Computed properties of ZrTiIr6 (P4/mmm)

This crystal was modelled from ZrTaIr6 (P4/mmm; itself a constructed crystal) by replacing Ta by Ti.

How was it computed?
r2SCAN: meta-GGA DFT (our DFT code), gave the structure
PBEsol: plane-wave DFT (our DFT code), relaxed for itself

Computing times, on virtual CPUs of a shared AMD EPYC server
Method | k-points | One run
r2SCAN (our DFT code) | 7×7×10 | 72 s on 1 CPU
PBEsol (our DFT code) | 7×7×10 | 51 s on 1 CPU
MN15-L (VASP) | 7×7×10 | not given
r2SCAN+SOC (VASP) | 7×7×10 | not given
HSE06 (our DFT code) | 6×6×8 | 63 s on 6 CPUs
PBEsol+DMFT (w2dynamics) | 10×8×8 | not given
One run is the wall time to compute the 8-atom cell from scratch, at fixed geometry with those k-points, plus any analysis of its bands, orbitals and charges, which differs between methods. DMFT's k-points and times are for primitive cells, which can have fewer atoms, and one run covers its bands and all the iterations of its loop.

The resistivity is only the part that phonons cause in a perfect, ordered crystal, by the Boltzmann equation with harmonic phonons and no thermal expansion. In tests, half of 74 compounds measured 1.1 to 2 times r2SCAN's value, or 1.2 to 2.1 times PBEsol's, in part from their defects. A quarter measured more, carbides often several times as much, and a few about a third less than was computed. Spin-orbit coupling is left out, and can matter with Ir: in tests with Ta, W, Re, Ir and Pt, leaving it out put the resistivity 4 to 36% low. The mean over directions is the inverse of the mean conductivity, and is near a polycrystal's value.

What does the calculation predict?
Formation energy (eV/atom): r2SCAN gives −0.781, PBEsol gives −0.720
Volume per atom (Å³): r2SCAN gives 14.89, PBEsol gives 14.66
Resistivity from phonons at 300 K (mean over directions), in μΩ cm: r2SCAN gives 13.7, PBEsol gives 13.4
Bulk modulus (GPa): PBEsol gives 310

It has no band gap in r2SCAN, and the states at the Fermi level are mainly Ir d. It has none in HSE06 either. Dynamical mean-field theory (PBEsol+DMFT in w2dynamics; U = 3.7 eV and J = 0.57 eV on Ti d) describes the paramagnet at 600 K. Such results depend on U and J. The paramagnet is a Fermi liquid. It has a mass enhancement of 1.0 and no large unscreened d moment.

What is known of its stability?
At 0 K, r2SCAN finds no imaginary vibration in a supercell of 96 atoms.

Where are the atoms?
data_ZrTiIr6
_symmetry_space_group_name_H-M 'P4/mmm'
_symmetry_Int_Tables_number 123
_cell_length_a 5.536
_cell_length_b 5.536
_cell_length_c 3.888
_cell_angle_alpha 90
_cell_angle_beta 90
_cell_angle_gamma 90
loop_
_atom_site_label
_atom_site_fract_x
_atom_site_fract_y
_atom_site_fract_z
Zr1 0 0 0
Ti1 0.5 0.5 0
Ir1 0 0.5 0
Ir2 0.2577 0.2577 0.5